Relaxed structures from a DFT study of the reaction Si-O + NH3 → Si-NH2 + H-O of one molecule with one Si-O bond in amorphous Si4O5N2

They can include metastable forms, forms that only their symmetry keeps from distorting, and reference structures, such as a clean host or a free molecule. Many lattices were held, and may come from another functional. Learned potentials proposed many of the starting structures, and made any amorphous part.

A cell of the film with the gas or its products, at a minimum along the reaction's path (3 H, 21 N, 50 O and 40 Si atoms), relaxed in r2SCAN+rVV10:
114
Lattice="11.6314 -0.2561 0.1706 -0.2457 10.8403 -0.216 0.1691 -0.2202 11.2723" pbc="T T T"
O 3.672 6.468 0.132
Si 8.268 3.426 0.173
O 6.159 9.202 0.407
N 8.417 8.316 0.491
N 11.239 9.198 0.542
H 8.984 0.544 0.683
N 7.996 0.271 0.759
O 5.27 1.022 0.844
O 2.014 8.209 0.842
O 10.672 0.878 0.907
O 7.843 4.81 0.894
O 5.298 4.78 1.093
H 7.464 1.014 1.212
N 2.655 1.912 1.288
O 9.01 2.646 1.413
Si 9.828 8.549 1.37
Si 3.04 7.135 1.478
Si 0.622 8.699 1.521
Si 7.484 9.531 1.466
O 0.163 3.086 1.87
Si 4.112 1.334 1.954
Si 10.393 1.998 2.039
Si 6.658 5.019 1.953
N 10.868 7.433 2.196
O 2.111 6.241 2.445
Si 1.604 2.604 2.496
O 4.227 7.641 2.483
N 9.017 9.618 2.457
O 6.603 6.495 2.598
O 6.45 9.82 2.692
O 4.582 2.57 2.87
N 1.099 9.527 2.903
O 3.773 0.094 2.975
O 6.797 3.937 3.139
O 2.082 3.888 3.371
Si 5.316 6.968 3.474
N 10.199 1.351 3.598
O 11.483 5.186 3.65
Si 1.479 5.351 3.631
N 1.432 1.36 3.652
O 6.73 1.428 3.716
Si 10.684 6.613 3.679
Si 2.358 -0.098 3.765
Si 5.88 2.781 3.781
Si 9.61 -0.278 4.021
Si 6.769 -0.11 4.203
O 4.672 5.652 4.234
O 9.14 6.332 4.152
Si 0.342 9.397 4.46
O 5.924 7.915 4.623
Si 11.566 1.102 4.665
N 10.758 10.317 4.803
N 7.986 10.556 4.85
N 11.509 7.542 4.906
O 5.253 10.371 4.915
O 1.741 5.892 5.168
N 1.81 10.102 5.189
N 5.407 3.204 5.367
Si 5.382 4.95 5.532
O 6.873 5.57 5.523
Si 8.456 5.808 5.537
Si 5.292 8.94 5.68
O 0.128 2.328 5.772
O 9.095 4.362 5.874
Si 0.775 6.966 5.938
O 3.81 8.475 5.995
O 9.092 1.873 6.44
Si 2.508 9.276 6.523
Si 8.202 0.545 6.559
O 6.732 1.187 6.73
Si 5.398 2.083 6.691
O 8.784 6.836 6.75
O 4.633 5.358 6.904
O 1.507 8.055 6.878
O 6.117 9.044 7.046
O 4.224 0.997 7.052
Si 9.038 3.342 7.109
O 11.305 6.088 7.11
Si 11.503 1.997 7.541
O 11.102 0.429 7.839
Si 10.045 6.909 7.769
N 8.289 10.47 7.772
N 10.457 3.293 8.009
O 10.3 8.508 8.001
O 2.911 9.956 7.975
N 5.304 3.024 8.062
O 7.834 3.752 8.147
O 1.238 2.616 8.168
Si 4.433 4.495 8.27
Si 6.822 9.712 8.338
Si 9.915 10.094 8.265
Si 4.223 0.293 8.557
O 2.869 4.609 8.603
Si 6.544 3.502 9.133
O 9.799 5.902 9.051
N 5.87 -0.045 9.24
Si 1.609 3.814 9.208
Si 10.471 4.415 9.307
O 7.314 8.492 9.287
O 0.398 4.832 9.542
N 5.444 4.789 9.601
O 10.165 10.288 9.85
N 3.931 1.257 9.977
O 9.594 3.652 10.437
O 1.35 0.48 10.534
Si 5.627 1.156 10.52
N 6.981 2.463 10.494
O 1.981 3.095 10.589
Si 7.204 7.939 10.814
Si 2.505 1.594 10.883
O 6.528 6.52 10.971
H 7.808 -0.071 11.086
Si 5.26 5.551 11.077
Si 11.565 -0.404 11.202

A cell of the film with the gas or its products, at a minimum along the reaction's path (3 H, 21 N, 50 O and 40 Si atoms), relaxed in r2SCAN+rVV10:
114
Lattice="11.6314 -0.2561 0.1706 -0.2457 10.8403 -0.216 0.1691 -0.2202 11.2723" pbc="T T T"
Si 8.3 3.408 0.173
O 3.735 6.49 0.151
O 5.596 8.982 0.216
H 5.462 9.934 0.301
N 11.223 9.114 0.464
N 8.278 8.471 0.596
N 7.791 0.234 0.652
O 5.223 0.928 0.817
O 2.035 8.219 0.847
O 7.901 4.779 0.937
O 10.783 0.8 0.991
H 7.541 1.097 1.12
O 5.345 4.769 1.077
N 2.656 1.908 1.28
O 9.049 2.582 1.371
Si 9.829 8.53 1.353
Si 3.077 7.155 1.483
Si 0.615 8.679 1.491
Si 7.775 9.809 1.569
Si 4.104 1.322 1.939
O 0.167 3.095 1.87
Si 10.419 1.958 2.034
Si 6.691 5.007 1.959
N 10.85 7.401 2.17
O 2.128 6.261 2.435
Si 1.613 2.617 2.48
O 4.242 7.66 2.517
N 9.204 9.679 2.506
O 6.622 6.484 2.599
O 6.532 9.854 2.604
O 4.611 2.551 2.841
O 3.78 0.067 2.945
N 1.046 9.564 2.86
O 6.808 3.936 3.156
O 2.102 3.905 3.346
Si 5.347 6.97 3.48
N 10.244 1.393 3.637
O 11.497 5.194 3.646
Si 1.495 5.363 3.616
Si 2.362 -0.101 3.73
N 1.476 1.384 3.661
O 6.744 1.429 3.724
Si 10.685 6.611 3.675
Si 5.887 2.777 3.78
Si 9.692 -0.219 4.088
Si 6.803 -0.113 4.176
O 4.691 5.664 4.241
O 9.145 6.34 4.163
Si 0.357 9.414 4.451
O 5.983 7.916 4.619
Si 11.625 1.149 4.691
N 11.518 7.559 4.884
O 5.293 10.343 4.878
N 10.817 10.368 4.874
N 8.263 -0.276 5.054
N 1.861 10.074 5.14
O 1.754 5.908 5.153
N 5.405 3.21 5.361
Si 5.392 4.954 5.538
O 6.887 5.568 5.552
Si 8.469 5.82 5.555
Si 5.349 8.933 5.688
O 0.179 2.38 5.79
O 9.122 4.38 5.885
Si 0.79 6.984 5.92
O 3.865 8.473 6.006
O 9.116 1.886 6.439
Si 2.552 9.279 6.5
Si 8.218 0.562 6.554
O 6.746 1.2 6.708
Si 5.415 2.104 6.693
O 8.801 6.856 6.762
O 4.628 5.365 6.902
O 1.535 8.07 6.852
O 4.242 1.019 7.04
Si 9.068 3.354 7.114
O 11.322 6.118 7.101
O 6.178 9.054 7.051
Si 11.541 2.027 7.555
Si 10.068 6.936 7.775
N 8.318 10.494 7.766
O 11.136 0.461 7.851
O 2.935 9.975 7.949
N 10.487 3.315 8.015
O 10.323 8.536 8.01
N 5.332 3.048 8.067
O 1.279 2.647 8.17
O 7.864 3.758 8.152
Si 4.46 4.519 8.282
Si 9.939 10.128 8.268
Si 6.857 9.746 8.356
Si 4.242 0.317 8.549
O 2.906 4.63 8.66
Si 6.572 3.527 9.138
O 9.836 5.928 9.059
N 5.886 -0.025 9.216
Si 1.635 3.829 9.231
Si 10.496 4.436 9.315
O 7.337 8.564 9.359
N 5.497 4.841 9.589
O 0.423 4.85 9.554
O 10.175 10.334 9.855
N 3.964 1.275 9.971
O 9.612 3.672 10.435
O 1.389 0.433 10.526
Si 5.697 1.15 10.517
N 6.994 2.488 10.503
O 1.969 3.073 10.6
Si 2.524 1.576 10.87
Si 7.083 8.028 10.872
O 6.631 6.514 11.022
Si 5.323 5.574 11.084
Si 11.59 -0.428 11.202
H 8.787 0.17 11.349

A cell of the film after the reaction (3 H, 21 N, 50 O and 40 Si atoms), relaxed in r2SCAN+rVV10:
114
Lattice="11.6314 -0.2561 0.1706 -0.2457 10.8403 -0.216 0.1691 -0.2202 11.2723" pbc="T T T"
O 3.691 6.461 0.136
Si 8.295 3.417 0.161
O 5.646 9.155 0.156
N 11.207 9.135 0.467
N 7.803 0.317 0.609
N 8.258 8.503 0.574
O 1.999 8.19 0.845
O 5.258 1.048 0.877
O 7.876 4.79 0.916
O 10.782 0.834 0.978
H 5.223 8.905 0.992
H 7.529 1.155 1.109
O 5.315 4.763 1.09
N 2.653 1.936 1.288
O 9.052 2.623 1.377
Si 9.802 8.561 1.351
Si 3.04 7.124 1.472
Si 0.591 8.692 1.493
Si 7.747 9.873 1.507
O 0.166 3.121 1.871
Si 4.101 1.361 1.958
Si 10.417 1.987 2.03
Si 6.677 5.002 1.951
N 10.819 7.431 2.179
O 4.278 7.666 2.426
Si 1.605 2.631 2.484
O 2.144 6.266 2.486
N 9.17 9.731 2.469
O 6.62 6.478 2.6
O 6.515 9.881 2.568
O 3.769 0.074 2.933
O 4.551 2.571 2.918
N 1.047 9.565 2.86
O 6.791 3.937 3.15
O 2.079 3.909 3.375
Si 5.341 6.97 3.465
N 10.234 1.417 3.63
O 11.483 5.216 3.646
Si 1.475 5.365 3.647
Si 2.355 -0.09 3.726
N 1.462 1.388 3.653
O 6.725 1.444 3.715
Si 10.67 6.632 3.683
Si 5.869 2.791 3.796
Si 9.674 -0.195 4.067
Si 6.789 -0.1 4.155
O 4.669 5.685 4.241
O 9.133 6.36 4.174
Si 0.348 9.428 4.449
O 5.958 7.942 4.586
Si 11.612 1.159 4.682
N 11.511 7.573 4.89
O 5.279 10.357 4.859
N 10.799 10.377 4.852
N 8.248 -0.264 5.038
N 1.848 10.091 5.141
O 1.734 5.911 5.179
N 5.413 3.233 5.379
Si 5.382 4.974 5.541
O 6.871 5.602 5.537
Si 8.456 5.831 5.561
Si 5.333 8.95 5.671
O 0.169 2.388 5.78
O 9.097 4.384 5.88
Si 0.777 7.002 5.933
O 3.85 8.486 5.989
O 9.108 1.886 6.443
Si 8.207 0.562 6.548
Si 2.544 9.296 6.502
O 6.738 1.206 6.702
Si 5.409 2.114 6.703
O 8.787 6.858 6.776
O 4.628 5.385 6.909
O 1.526 8.089 6.858
O 6.17 9.062 7.028
O 4.239 1.027 7.051
Si 9.056 3.358 7.112
O 11.31 6.131 7.109
Si 11.533 2.036 7.546
O 11.128 0.469 7.839
Si 10.056 6.944 7.786
N 8.31 10.484 7.757
N 10.479 3.326 8.007
O 10.314 8.543 8.017
O 2.941 9.981 7.95
N 5.323 3.056 8.076
O 7.853 3.765 8.147
O 1.275 2.655 8.156
Si 4.462 4.529 8.284
Si 6.845 9.74 8.348
Si 9.934 10.138 8.265
Si 4.253 0.32 8.563
O 2.907 4.639 8.656
Si 6.569 3.521 9.144
O 9.832 5.936 9.07
N 5.897 -0.021 9.209
Si 1.637 3.83 9.221
Si 10.496 4.443 9.312
O 7.282 8.537 9.349
O 0.425 4.852 9.548
N 5.505 4.852 9.589
O 10.179 10.353 9.848
N 3.984 1.251 10.001
O 9.617 3.682 10.435
O 1.397 0.438 10.536
N 7.009 2.491 10.497
Si 5.728 1.106 10.558
O 1.982 3.072 10.584
Si 2.539 1.578 10.877
Si 7.061 8.026 10.87
Si 5.293 5.553 11.089
O 6.573 6.531 11.085
Si 11.59 -0.408 11.2
H 8.833 0.282 11.368

A cell of the film with the gas or its products, at a minimum along the reaction's path (3 H, 21 N, 50 O and 40 Si atoms), relaxed in r2SCAN+rVV10:
114
Lattice="11.6314 -0.2561 0.1706 -0.2457 10.8403 -0.216 0.1691 -0.2202 11.2723" pbc="T T T"
O 6.247 6.98 -0.039
Si 8.318 3.274 0.184
O 3.654 6.305 0.195
O 6.968 10.122 0.219
N 11.237 9.02 0.463
H 4.619 9.261 0.615
N 8.293 8.199 0.668
O 5.262 1.046 0.866
O 2.033 8.097 0.889
O 7.957 4.666 0.958
O 10.934 0.725 1.065
O 5.413 4.744 1.111
N 2.654 1.924 1.302
O 9.003 2.34 1.328
Si 9.822 8.449 1.341
Si 3.038 7.002 1.54
Si 0.616 8.619 1.522
Si 7.711 9.581 1.574
O 0.125 3.093 1.898
Si 4.114 1.372 1.97
Si 10.417 1.881 2.036
Si 6.766 4.937 1.994
N 10.853 7.386 2.243
N 9.179 9.73 2.412
Si 1.574 2.595 2.493
O 4.293 7.538 2.461
O 2.11 6.206 2.565
O 6.686 6.396 2.679
O 6.52 9.7 2.673
O 3.786 0.072 2.934
O 4.568 2.583 2.925
N 1.086 9.512 2.873
O 6.854 3.858 3.187
O 2.051 3.848 3.42
Si 5.376 6.885 3.497
N 1.448 1.336 3.646
Si 2.37 -0.121 3.729
O 6.673 1.348 3.711
N 10.222 1.375 3.654
O 11.462 5.157 3.733
Si 1.452 5.298 3.727
Si 10.683 6.593 3.741
Si 5.892 2.738 3.817
Si 9.665 -0.239 4.056
Si 6.776 -0.18 4.185
O 9.141 6.359 4.233
O 4.696 5.606 4.278
Si 0.369 9.383 4.458
O 5.952 7.863 4.638
Si 11.606 1.102 4.688
N -0.09 7.789 4.762
N 10.797 10.314 4.836
N 8.005 10.532 4.833
O 5.261 10.297 4.891
N 1.862 10.064 5.155
O 1.73 5.85 5.255
N 5.451 3.189 5.409
Si 5.408 4.925 5.587
O 6.895 5.551 5.6
Si 8.476 5.805 5.616
Si 5.322 8.889 5.696
O 0.178 2.32 5.792
O 9.146 4.364 5.91
Si 0.783 6.968 5.991
O 3.843 8.426 6.029
O 9.118 1.859 6.435
Si 2.548 9.267 6.517
Si 8.229 0.53 6.553
O 6.751 1.155 6.732
Si 5.45 2.102 6.742
O 8.793 6.819 6.842
O 1.527 8.072 6.905
O 4.644 5.336 6.956
O 6.164 9.052 7.042
O 4.239 1.056 7.064
Si 9.105 3.32 7.125
O 11.318 6.106 7.17
Si 11.575 1.984 7.563
N 8.338 10.463 7.767
O 11.165 0.42 7.874
Si 10.057 6.897 7.859
N 10.516 3.264 8.032
O 2.967 9.972 7.955
O 1.336 2.642 8.127
N 5.382 3.039 8.13
O 10.314 8.499 8.084
O 7.914 3.735 8.174
Si 6.868 9.73 8.339
Si 9.953 10.103 8.313
Si 4.527 4.515 8.358
Si 4.25 0.336 8.555
O 2.982 4.584 8.782
O 9.837 5.857 9.12
N 5.897 -0.022 9.221
Si 6.641 3.516 9.176
Si 1.66 3.785 9.241
O 7.265 8.486 9.304
Si 10.513 4.367 9.354
O 0.451 4.814 9.552
N 5.617 4.876 9.638
O 10.196 10.322 9.893
N 3.974 1.25 10.005
H 4.889 9.584 10.335
N 7.032 2.436 10.506
O 9.659 3.562 10.473
O 1.446 0.317 10.55
Si 5.714 1.157 10.551
O 1.892 2.977 10.599
H 4.344 8.058 10.635
Si 2.518 1.518 10.898
Si 7.019 8.252 10.898
N 5.021 8.764 10.93
Si 11.375 10.335 11.01
Si 5.349 5.573 11.152

A cell of the film with the gas or its products, at a minimum along the reaction's path (3 H, 21 N, 50 O and 40 Si atoms), relaxed in r2SCAN+rVV10:
114
Lattice="11.6314 -0.2561 0.1706 -0.2457 10.8403 -0.216 0.1691 -0.2202 11.2723" pbc="T T T"
Si 8.434 3.408 0.224
O 3.685 6.346 0.184
N 5.263 8.982 0.158
O 7.552 0.202 0.339
H 5.135 9.997 0.283
N 11.103 9.032 0.469
N 8.146 8.55 0.559
O 5.215 0.974 0.748
O 1.906 8.024 0.844
O 10.729 0.774 1.009
O 7.934 4.778 0.959
O 5.365 4.664 1.138
H 5.032 8.574 1.082
N 2.627 1.942 1.242
Si 9.7 8.546 1.373
Si 7.72 10.04 1.356
O 9.03 2.547 1.456
Si 2.969 6.99 1.509
Si 0.509 8.608 1.49
Si 4.085 1.352 1.851
O 0.149 3.082 1.89
Si 6.723 4.951 1.993
Si 10.417 1.936 2.06
N 10.687 7.425 2.252
N 9.106 9.864 2.344
O 6.482 9.989 2.421
Si 1.594 2.574 2.469
O 2.089 6.141 2.519
O 4.216 7.557 2.458
O 6.592 6.437 2.607
O 3.746 0.033 2.811
O 4.61 2.507 2.849
N 1.046 9.478 2.83
O 6.811 3.926 3.221
O 2.034 3.819 3.434
Si 5.321 6.901 3.502
Si 2.117 10.682 3.451
N 1.453 1.306 3.615
O 6.783 1.448 3.749
N 10.237 1.401 3.667
O 11.422 5.164 3.672
Si 1.409 5.266 3.695
Si 10.611 6.583 3.741
Si 5.871 2.754 3.804
Si 9.662 -0.204 4.035
Si 6.79 -0.115 4.093
O 9.081 6.311 4.249
O 4.659 5.641 4.314
Si 0.361 9.364 4.433
O 5.99 7.921 4.555
Si 11.625 1.09 4.677
O 5.266 10.32 4.765
N 10.788 10.299 4.801
N 7.994 10.502 4.777
N 11.508 7.518 4.907
N 1.864 10.03 5.107
O 1.696 5.83 5.21
N 5.382 3.162 5.391
Si 5.35 4.896 5.611
O 6.831 5.55 5.638
Si 8.418 5.767 5.638
Si 5.321 8.935 5.618
O 0.178 2.301 5.783
O 9.077 4.323 5.931
O 3.849 8.403 5.87
Si 0.775 6.957 5.954
Si 8.223 0.484 6.515
O 9.129 1.81 6.455
Si 2.592 9.239 6.481
O 6.76 1.122 6.669
Si 5.432 2.028 6.714
O 8.762 6.804 6.84
O 1.553 8.044 6.851
O 4.585 5.244 6.994
O 6.094 9.101 7.012
O 4.286 0.942 7.067
Si 9.082 3.275 7.148
O 11.3 6.093 7.123
Si 11.568 1.975 7.554
N 8.316 10.394 7.72
Si 10.056 6.896 7.816
O 11.149 0.41 7.872
O 3.1 9.849 7.92
N 10.5 3.249 8.045
O 10.325 8.491 8.036
O 1.33 2.649 8.078
N 5.424 2.945 8.107
O 7.914 3.684 8.215
Si 6.821 9.729 8.324
Si 9.933 10.084 8.277
Si 4.514 4.368 8.373
Si 4.228 0.338 8.648
O 3.007 4.473 8.883
O 9.84 5.885 9.097
Si 6.644 3.391 9.205
N 5.983 -0.016 9.35
Si 1.63 3.733 9.252
Si 10.562 4.41 9.322
O 7.168 8.456 9.31
O 0.503 4.888 9.437
N 5.585 4.714 9.661
N 3.674 1.27 9.851
O 10.087 10.283 9.866
O 1.305 0.261 10.617
N 7.253 2.436 10.561
O 1.614 2.92 10.624
O 9.797 3.691 10.555
Si 6.523 0.85 10.819
Si 2.392 1.489 10.826
Si 7.035 7.961 10.828
H 4.694 8.468 10.778
Si 11.235 10.349 11.012
Si 5.29 5.42 11.138
O 6.488 6.515 11.126

A cell of the film with the gas or its products, at a minimum along the reaction's path (3 H, 21 N, 50 O and 40 Si atoms), relaxed in r2SCAN+rVV10:
114
Lattice="11.6314 -0.2561 0.1706 -0.2457 10.8403 -0.216 0.1691 -0.2202 11.2723" pbc="T T T"
O 3.711 6.394 0.148
Si 8.28 3.3 0.171
N 5.592 9.07 0.201
N 11.189 9.038 0.456
N 8.245 8.441 0.571
O 5.245 1.029 0.822
O 1.989 8.095 0.839
O 7.808 0.285 0.906
O 7.857 4.675 0.926
O 10.776 0.719 1.01
O 5.306 4.665 1.075
H 5.098 8.858 1.058
H 6.999 0.75 1.177
N 2.624 1.867 1.274
Si 9.787 8.481 1.349
O 9.046 2.54 1.381
Si 3.024 7.028 1.48
Si 0.573 8.593 1.477
Si 7.707 9.758 1.556
Si 4.073 1.3 1.937
O 0.131 3.025 1.88
Si 10.382 1.879 2.033
Si 6.657 4.898 1.956
N 10.802 7.335 2.164
Si 1.57 2.543 2.486
O 2.102 6.149 2.454
O 4.22 7.562 2.485
N 9.15 9.619 2.492
O 6.581 6.375 2.608
O 6.5 9.7 2.651
N 1.032 9.471 2.843
O 3.753 -0.006 2.889
O 4.527 2.498 2.903
O 6.77 3.829 3.156
O 2.045 3.813 3.387
Si 5.309 6.865 3.486
Si 2.096 10.656 3.486
N 1.445 1.292 3.646
N 10.209 1.32 3.641
O 11.448 5.125 3.646
Si 1.44 5.273 3.64
O 6.654 1.314 3.707
Si 10.64 6.544 3.668
Si 5.842 2.687 3.797
Si 9.406 10.55 3.861
Si 6.757 -0.218 4.188
O 4.639 5.569 4.244
O 9.099 6.284 4.156
Si 0.331 9.337 4.433
O 5.922 7.817 4.63
Si 11.593 1.064 4.679
N 7.98 10.493 4.841
N 11.482 7.486 4.874
O 5.241 10.246 4.888
N 10.786 10.283 4.855
N 1.84 9.993 5.12
O 1.704 5.831 5.169
N 5.386 3.131 5.38
Si 5.356 4.871 5.543
O 6.848 5.489 5.538
Si 8.429 5.749 5.543
Si 5.296 8.839 5.698
O 0.152 2.297 5.777
O 9.095 4.311 5.854
Si 0.737 6.916 5.921
O 3.816 8.375 6.023
O 9.07 1.817 6.425
Si 2.507 9.202 6.494
Si 8.181 0.489 6.555
O 6.702 1.111 6.718
Si 5.382 2.029 6.709
O 8.748 6.777 6.76
O 4.593 5.284 6.905
O 1.476 8.008 6.852
O 4.196 0.956 7.047
Si 9.042 3.289 7.087
O 11.269 6.049 7.097
O 6.125 8.984 7.058
Si 11.507 1.954 7.541
O 11.092 0.391 7.835
Si 10.015 6.865 7.773
N 8.277 10.423 7.766
O 2.892 9.901 7.945
N 10.455 3.247 7.994
O 10.269 8.464 8
N 5.303 2.972 8.086
O 7.834 3.711 8.114
O 1.247 2.58 8.155
Si 4.433 4.447 8.291
Si 9.901 10.059 8.271
Si 6.817 9.68 8.354
Si 4.191 0.246 8.548
O 2.882 4.552 8.679
Si 6.566 3.475 9.12
O 9.787 5.853 9.055
N 5.838 -0.09 9.231
Si 1.591 3.759 9.222
Si 10.452 4.361 9.303
O 7.265 8.478 9.348
O 0.382 4.786 9.534
N 5.493 4.795 9.574
O 10.155 10.259 9.844
N 3.908 1.21 9.969
O 9.568 3.587 10.413
O 1.356 0.353 10.529
Si 5.639 1.154 10.483
N 6.971 2.422 10.467
O 1.903 3.003 10.595
Si 2.467 1.512 10.872
Si 7.054 7.938 10.867
H 5.261 9.491 10.878
Si 11.299 10.341 10.984
Si 5.309 5.483 11.088
O 6.624 6.418 11.082

A cell of the film after the reaction (3 H, 21 N, 50 O and 40 Si atoms), relaxed in r2SCAN+rVV10:
114
Lattice="11.6314 -0.2561 0.1706 -0.2457 10.8403 -0.216 0.1691 -0.2202 11.2723" pbc="T T T"
H 5.417 9.831 -0.068
O 3.679 6.434 0.133
Si 8.208 3.299 0.176
H 8.742 0.44 0.408
N 5.917 9.077 0.383
N 8.323 8.316 0.519
N 11.2 9.109 0.517
O 7.829 0.163 0.592
O 5.203 0.909 0.836
O 1.96 8.11 0.847
O 10.625 0.778 0.892
O 7.804 4.69 0.911
H 5.289 8.626 1.049
O 5.254 4.692 1.091
N 2.622 1.851 1.285
O 8.955 2.524 1.398
Si 9.774 8.52 1.367
Si 7.522 9.692 1.393
Si 2.995 7.046 1.481
Si 0.566 8.627 1.517
O 0.111 2.994 1.84
Si 4.072 1.269 1.951
Si 10.335 1.895 2.016
Si 6.618 4.933 1.954
N 10.791 7.391 2.207
N 9.017 9.667 2.401
Si 1.548 2.527 2.475
O 2.102 6.15 2.46
O 4.207 7.591 2.458
O 6.551 6.422 2.578
O 6.454 9.822 2.632
O 4.56 2.491 2.869
N 1.06 9.451 2.896
O 3.734 0.011 2.956
O 6.743 3.897 3.175
O 2.014 3.807 3.366
Si 5.287 6.899 3.478
Si 2.075 10.669 3.539
N 1.403 1.288 3.643
N 10.175 1.316 3.608
O 11.434 5.136 3.628
Si 1.423 5.27 3.633
Si 10.627 6.558 3.685
O 6.721 1.396 3.775
Si 5.844 2.72 3.795
Si 9.341 10.539 3.799
Si 6.756 -0.155 4.183
O 4.619 5.604 4.239
O 9.086 6.275 4.164
Si 0.304 9.334 4.458
O 5.904 7.866 4.601
Si 11.542 1.049 4.662
N 10.73 10.262 4.795
N 7.962 10.484 4.841
N 11.468 7.479 4.91
O 5.236 10.307 4.885
O 1.688 5.812 5.167
N 1.781 10.028 5.181
N 5.347 3.146 5.374
Si 5.327 4.888 5.538
O 6.817 5.515 5.536
Si 8.404 5.739 5.546
Si 5.278 8.889 5.671
O 0.109 2.276 5.767
O 9.042 4.29 5.864
Si 0.737 6.899 5.938
O 3.796 8.419 5.982
O 9.062 1.802 6.432
Si 2.488 9.208 6.518
Si 8.169 0.476 6.553
O 6.703 1.13 6.74
Si 5.361 2.019 6.694
O 8.741 6.755 6.766
O 4.567 5.304 6.901
O 1.491 7.98 6.868
O 6.1 8.999 7.039
O 4.205 0.915 7.058
Si 8.998 3.271 7.101
O 11.272 6.02 7.114
Si 11.469 1.936 7.534
O 11.076 0.364 7.815
Si 10.01 6.834 7.774
N 8.269 10.4 7.763
N 10.416 3.227 8.004
O 10.269 8.434 7.984
O 2.892 9.881 7.975
N 5.253 2.97 8.059
O 7.789 3.684 8.133
O 1.201 2.556 8.166
Si 9.896 10.027 8.248
Si 4.379 4.439 8.265
Si 6.811 9.654 8.344
Si 4.204 0.221 8.57
O 2.819 4.559 8.618
Si 6.5 3.447 9.12
O 9.762 5.83 9.061
Si 1.564 3.746 9.214
N 5.846 -0.136 9.264
Si 10.415 4.331 9.32
O 7.273 8.405 9.283
O 0.342 4.747 9.563
N 5.411 4.754 9.579
O 10.168 10.21 9.821
N 3.927 1.192 9.98
O 9.525 3.561 10.431
O 1.339 0.4 10.54
Si 5.657 1.096 10.536
N 6.922 2.416 10.483
O 1.958 3.022 10.585
Si 7.189 7.829 10.79
Si 2.493 1.522 10.876
O 6.555 6.397 11.014
Si 11.295 10.364 10.976
Si 5.243 5.463 11.076

A cell of the film with the gas or its products, at a minimum along the reaction's path (3 H, 21 N, 50 O and 40 Si atoms), relaxed in r2SCAN+rVV10:
114
Lattice="11.5754 -0.0399 0.2041 -0.0436 11.2367 -0.0769 0.205 -0.0752 11.602" pbc="T T T"
Si 11.522 6.344 0.232
N 1.188 5.202 0.252
O 4.805 6.088 0.322
O 3.244 8.847 0.345
O 0.695 7.82 0.356
O 8.998 8.075 0.425
O 8.963 1.323 0.545
Si 10.421 0.622 0.673
O 6.344 1.037 1.023
Si 1.982 8.368 1.222
O 6.13 8.821 1.386
N 10.336 6.037 1.505
Si 2.407 0.19 1.689
Si 4.178 6.075 1.82
Si 1.845 5.459 1.888
Si 9.513 7.547 1.87
O 3.993 -0.02 1.982
O 11.129 3.22 1.991
N 2.675 6.968 1.964
N 1.506 9.891 1.981
N 3.285 4.545 2.167
N 11.007 0.451 2.286
Si 5.314 0.888 2.275
N 1.923 1.734 2.397
O 10.539 8.755 2.398
Si 0.197 1.972 2.644
Si 10.724 4.717 2.589
O 4.685 2.325 2.7
O 5.386 6.669 2.735
Si 6.498 7.886 2.671
Si 11.465 10.07 2.72
Si 3.203 2.958 2.934
N 8.165 7.358 2.893
H 3.991 9.126 2.868
N 0.634 5.364 3.093
O 6.064 0.157 3.476
O 9.66 4.37 3.789
N 4.077 9.389 3.847
H 3.26 9.959 4.06
N 6.586 8.741 4.174
O 11.583 10.211 4.334
H 3.969 8.544 4.41
N 11.43 2.415 4.485
Si 8.12 8.056 4.494
N 2.759 3.112 4.591
O 9.178 9.244 4.633
Si 6.043 10.297 4.605
Si 0.585 5.91 4.72
O 8.648 2.045 4.762
Si 9.852 3.132 4.851
Si 1.132 3.069 5.242
O 10.685 6.602 5.28
Si 10.36 10.039 5.358
N 1.428 7.194 5.489
O 7.311 11.06 5.469
O 0.729 4.597 5.655
O 8.164 7.019 5.729
Si 8.463 0.892 5.934
O 5.022 10.372 5.867
O 9.936 0.2 6.009
O 4.531 1.67 6.125
Si 3.32 2.725 6.185
O 9.833 3.632 6.404
Si 11.414 7.602 6.371
O 10.831 9.08 6.548
N 1.69 2.332 6.692
Si 4.84 0.334 6.971
Si 1.945 7.258 7.13
O 3.821 3.856 7.238
O 2.716 8.668 7.172
Si 8.047 6.72 7.303
N 8.396 1.619 7.503
O 7.227 5.352 7.567
O 2.862 6.13 7.742
O 3.469 11.141 7.702
Si 9.551 2.87 7.829
N 0.341 7.331 7.788
O 7.172 7.929 7.904
O 6.015 0.492 8.055
O 9.452 6.636 8.108
Si 3.484 9.607 8.188
Si 1.021 2.502 8.263
O 10.972 2.38 8.407
Si 3.031 4.673 8.392
O 5.02 9.153 8.384
O 6.338 3.032 8.478
Si 7.06 1.579 8.576
Si 7.251 4.32 8.818
O 8.81 3.824 8.937
Si 5.954 7.988 8.939
N 1.57 3.966 9.012
Si 10.612 7.265 9.09
O 1.6 1.275 9.18
O 5.061 6.674 9.174
O 2.82 9.549 9.637
O 9.923 8.653 9.655
N 3.71 4.706 9.981
O 7.447 1.359 10.133
O 6.611 4.922 10.182
Si 5.111 5.567 10.375
O 11.046 6.349 10.373
O 6.578 8.148 10.424
Si 2.209 4.154 10.651
Si 1.703 1.32 10.789
Si 3.55 10.059 10.981
O 5.175 10.28 11.001
Si 9.372 9.288 11.058
N 7.906 10.216 11.248
O 2.402 2.694 11.3
O 11.728 1.382 11.464
Si 6.447 9.349 11.477
N 2.616 0.123 11.563
Si 7.761 0.676 11.562
O 10.537 10.29 11.57
